Relaxed structures: I41/amd Mg2NF(001) on Fm-3m MgO(100)

1 cell of Mg2NF(001) on 2 of MgO(100), with [010] along [001]; the film is strained by +0.7% and +0.7% in the plane and −0.5% along its normal. The learned potential PET-MAD placed the film on the substrate, for up to three pairs of terminations. DFT then relaxed up to 6 Å on each side of the interface, with the rest of the substrate held and the rest of the film rigid, and the same atoms of each slab alone.

The interface (8 F, 34 Mg, 8 N and 18 O atoms), relaxed in r2SCAN+rVV10:
68
Lattice="2.9591 2.9591 0 -2.9591 2.9591 0 0 0 50.4" pbc="T T F"
O 1.477 1.479 6.912
Mg -0.003 2.959 6.928
Mg 2.956 2.959 6.928
O 1.477 4.438 6.912
Mg 1.477 1.479 9.016
O -0.003 2.958 9.035
O 2.956 2.959 9.035
Mg 1.477 4.439 9.016
O 1.478 1.479 11.128
Mg -0.002 2.959 11.11
Mg 2.957 2.959 11.11
O 1.478 4.438 11.128
O 0 0 13.21
Mg -1.48 1.48 13.21
Mg 1.48 1.48 13.21
O 0 2.959 13.21
Mg 0 0 15.303
O -1.48 1.48 15.303
O 1.48 1.48 15.303
Mg 0 2.959 15.303
O 0 0 17.395
Mg -1.48 1.48 17.395
Mg 1.48 1.48 17.395
O 0 2.959 17.395
Mg 0 0 19.487
O -1.479 1.48 19.493
O 1.48 1.479 19.493
Mg 0 2.959 19.498
O 0 0 21.581
Mg -1.479 1.48 21.587
Mg 1.48 1.48 21.599
O 0 2.959 21.599
Mg -2.958 2.959 23.605
O -1.479 1.48 23.71
O -1.479 4.439 23.699
Mg 0.001 2.959 23.793
Mg -1.479 1.48 25.761
F -2.958 2.959 25.761
N 0.001 2.959 25.958
Mg -1.479 4.438 26.1
Mg 0.001 2.959 28.014
F -1.478 1.479 28.268
N -1.478 4.439 28.38
Mg -2.958 2.959 28.741
Mg -1.478 4.439 30.505
N -2.957 2.958 30.868
F 0.001 2.959 30.866
Mg -1.478 1.479 31.231
Mg 0 5.917 32.989
N -1.478 1.479 33.351
F -1.477 4.436 33.352
Mg 0.002 2.958 33.714
Mg -1.478 1.48 35.472
F -2.958 2.959 35.833
N 0.002 2.958 35.835
Mg -1.478 4.438 36.198
Mg 0 2.958 37.955
N -1.478 4.438 38.318
F 1.482 4.436 38.319
Mg -2.957 2.958 38.681
Mg -1.479 4.438 40.426
N -2.958 2.957 40.8
F 0.002 2.959 40.759
Mg -1.478 1.479 41.166
Mg 0 5.917 43
N 1.48 4.437 43.263
F -1.477 4.438 43.467
Mg -0.001 2.959 43.562

The strained slab of I41/amd Mg2NF(001) alone (8 F, 16 Mg and 8 N atoms), relaxed in r2SCAN+rVV10:
32
Lattice="2.9591 2.9591 0 -2.9591 2.9591 0 0 0 32" pbc="T T F"
Mg -1.475 1.478 7.038
F -2.955 2.958 7.155
N 0.004 2.958 7.316
Mg -1.476 4.438 7.595
Mg 0.004 2.958 9.424
F -1.475 1.478 9.783
N -1.475 4.437 9.781
Mg -2.955 2.958 10.156
Mg -1.476 4.438 11.913
N -2.954 2.958 12.276
F 0.004 2.958 12.274
Mg -1.475 1.478 12.639
Mg -2.956 2.958 14.396
N -1.475 1.478 14.759
F -1.475 4.435 14.76
Mg 0.005 2.957 15.122
Mg -1.476 1.479 16.88
F -2.955 2.958 17.24
N 0.005 2.958 17.243
Mg -1.475 4.437 17.605
Mg 0.003 2.958 19.363
F -1.475 1.476 19.727
N -1.476 4.438 19.726
Mg -2.954 2.957 20.089
Mg -1.476 4.438 21.834
N -2.955 2.957 22.208
F 0.005 2.958 22.167
Mg -1.475 1.478 22.574
Mg -2.956 2.958 24.408
N -1.477 1.477 24.671
F -1.474 4.437 24.874
Mg 0.001 2.958 24.97
